Relaxed structures from a DFT study of Cl on S's site in free-standing monolayer WS2 (2H) under 2% biaxial compression

They can include metastable forms and reference structures, such as a clean host or a free molecule. Learned potentials proposed many of the starting structures, and made any amorphous part.

A slab (ClS71W36, charge -2, net moment 1 μB), relaxed in r2SCAN+rVV10:
108
Lattice="18.6395 0 0 -9.3197 16.1423 0 0 0 19" pbc="T T F"
S -0.017 1.804 7.349
S 3.11 1.812 7.386
S 6.221 1.796 7.445
S 1.553 4.504 7.414
S 4.667 4.492 7.446
S -6.212 12.547 7.445
S 9.316 12.545 7.446
S -7.781 15.233 7.386
S -4.662 15.246 7.434
S 7.749 15.236 7.414
S 9.332 1.796 7.477
S 12.449 1.795 7.488
S 7.775 4.485 7.471
S 10.883 4.481 7.492
S 13.986 4.48 7.507
S -3.097 7.154 7.488
S -0.012 7.156 7.475
S 3.105 7.182 7.457
S 6.216 7.177 7.468
S 9.326 7.171 7.482
S 12.434 7.167 7.492
S -4.656 9.853 7.477
S -1.554 9.856 7.478
S 1.55 9.862 7.47
S 4.659 9.865 7.47
S 7.765 9.861 7.468
S 10.877 9.857 7.471
S -3.103 12.549 7.46
S 0.002 12.554 7.47
S 3.107 12.559 7.47
S 6.205 12.553 7.457
S -1.546 15.245 7.46
S 1.561 15.25 7.477
S 4.669 15.264 7.475
S 15.619 1.847 7.566
S -1.557 4.382 7.566
W -0.022 0.04 8.925
W 1.508 2.689 8.925
W 3.071 0.02 8.979
W 6.205 0.002 9.028
W 4.648 2.688 9.011
W 7.76 2.686 9.05
W 3.103 5.377 9.024
W 6.211 5.379 9.045
W -6.213 10.769 9.05
W 9.32 10.764 9.045
W -7.77 13.463 9.011
W -4.666 13.457 9.028
W -1.556 13.454 9.047
W 7.768 13.457 9.025
W 9.318 -0.001 9.056
W 12.434 0 9.068
W 10.882 2.683 9.072
W 13.974 2.699 9.093
W 0.017 5.359 9.059
W 9.32 5.378 9.066
W 12.431 5.378 9.083
W 15.522 5.381 9.093
W -4.649 8.067 9.072
W -1.55 8.064 9.068
W 1.55 8.064 9.051
W 4.656 8.068 9.051
W 7.766 8.072 9.057
W 10.876 8.073 9.066
W -3.106 10.764 9.056
W -0.001 10.761 9.056
W 3.106 10.762 9.053
W 6.213 10.766 9.051
W 1.553 13.453 9.056
W 4.664 13.458 9.051
W 6.24 16.138 9.059
W -1.355 2.576 9.195
S 3.019 1.805 10.561
S 6.18 1.79 10.616
S 9.309 1.79 10.642
S 1.551 4.414 10.601
S 4.645 4.468 10.61
S 7.754 4.478 10.638
S 0.011 7.155 10.643
S 3.101 7.155 10.63
S 6.208 7.169 10.636
S 9.316 7.176 10.647
S -4.662 9.876 10.642
S -1.552 9.868 10.644
S 1.554 9.859 10.636
S 4.661 9.864 10.635
S 7.768 9.872 10.636
S 10.872 9.878 10.638
S -6.227 12.585 10.616
S -3.12 12.569 10.628
S -0.005 12.558 10.637
S 3.112 12.557 10.636
S 6.227 12.57 10.63
S 9.326 12.576 10.61
S -1.572 15.25 10.628
S 1.55 15.243 10.644
S 4.682 15.246 10.643
S -7.82 15.316 10.561
S -4.704 15.271 10.587
S 7.825 15.282 10.601
S 12.427 1.782 10.669
S 15.552 1.783 10.67
S -1.534 4.473 10.67
S 10.868 4.48 10.658
S 13.982 4.483 10.676
S -3.096 7.179 10.669
S 12.427 7.181 10.658
Cl -0.258 1.943 11.651

A slab (ClS71W36, charge -2, net moment 1 μB), relaxed in rev-vdW-DF2:
108
Lattice="18.6587 0 0 -9.3293 16.1589 0 0 0 19" pbc="T T F"
S -0.021 1.807 7.378
S 3.108 1.818 7.411
S 1.554 4.501 7.44
S -7.795 15.251 7.412
S 7.763 15.256 7.44
S 6.226 1.798 7.462
S 9.341 1.798 7.492
S 12.461 1.796 7.502
S 4.67 4.495 7.465
S 7.782 4.489 7.486
S 10.894 4.486 7.506
S 14.002 4.484 7.522
S -3.099 7.162 7.502
S -0.011 7.161 7.493
S 3.107 7.187 7.474
S 6.222 7.184 7.484
S 9.335 7.179 7.496
S 12.446 7.174 7.507
S -4.661 9.864 7.492
S -1.555 9.866 7.492
S 1.552 9.871 7.487
S 4.665 9.875 7.487
S 7.774 9.872 7.484
S 10.887 9.868 7.486
S -6.219 12.562 7.462
S -3.105 12.562 7.474
S 0.003 12.566 7.485
S 3.112 12.572 7.487
S 6.213 12.567 7.474
S 9.327 12.56 7.465
S -4.668 15.263 7.454
S -1.547 15.26 7.474
S 1.563 15.265 7.492
S 4.677 15.281 7.493
S 15.632 1.847 7.581
S -1.558 4.39 7.581
W -0.016 0.044 8.971
W 3.073 0.021 9.014
W 1.509 2.685 8.971
W 4.654 2.69 9.045
W -7.777 13.476 9.045
W 6.214 0.002 9.058
W 12.446 -0.001 9.098
W 7.768 2.689 9.079
W 10.892 2.685 9.099
W 13.987 2.7 9.122
W 0.017 5.364 9.093
W 3.107 5.383 9.058
W 6.218 5.384 9.075
W 9.329 5.383 9.094
W 12.443 5.384 9.11
W 15.54 5.389 9.122
W -4.653 8.076 9.1
W -1.551 8.074 9.098
W 1.552 8.071 9.081
W 4.661 8.075 9.081
W 7.774 8.08 9.087
W 10.887 8.081 9.094
W -6.22 10.78 9.079
W -3.108 10.775 9.084
W -0.001 10.771 9.085
W 3.109 10.773 9.082
W 6.221 10.778 9.081
W 9.33 10.775 9.076
W -4.669 13.469 9.058
W -1.557 13.467 9.076
W 1.555 13.467 9.085
W 4.67 13.472 9.081
W 7.776 13.47 9.058
W -0.001 16.156 9.084
W 6.247 16.155 9.093
W -1.37 2.587 9.227
S 3.03 1.804 10.615
S -7.822 15.326 10.615
S -4.706 15.285 10.631
S 6.19 1.791 10.661
S 9.319 1.792 10.683
S 12.437 1.783 10.712
S 15.559 1.786 10.717
S 1.556 4.423 10.651
S -1.541 4.485 10.717
S 4.652 4.473 10.656
S 7.763 4.482 10.681
S 10.879 4.485 10.699
S 13.996 4.487 10.717
S -3.1 7.189 10.712
S 0.011 7.163 10.688
S 3.104 7.163 10.676
S 6.215 7.176 10.679
S 9.326 7.183 10.689
S 12.44 7.188 10.699
S -4.666 9.886 10.683
S -1.554 9.88 10.688
S 1.555 9.869 10.679
S 4.666 9.874 10.677
S 7.777 9.882 10.679
S 10.884 9.888 10.681
S -6.23 12.596 10.661
S -3.121 12.581 10.672
S -0.005 12.571 10.679
S 3.115 12.57 10.679
S 6.233 12.582 10.676
S 9.336 12.587 10.656
S -1.572 15.264 10.672
S 1.551 15.258 10.688
S 4.686 15.261 10.688
S 7.831 15.293 10.651
Cl -0.26 1.946 11.622
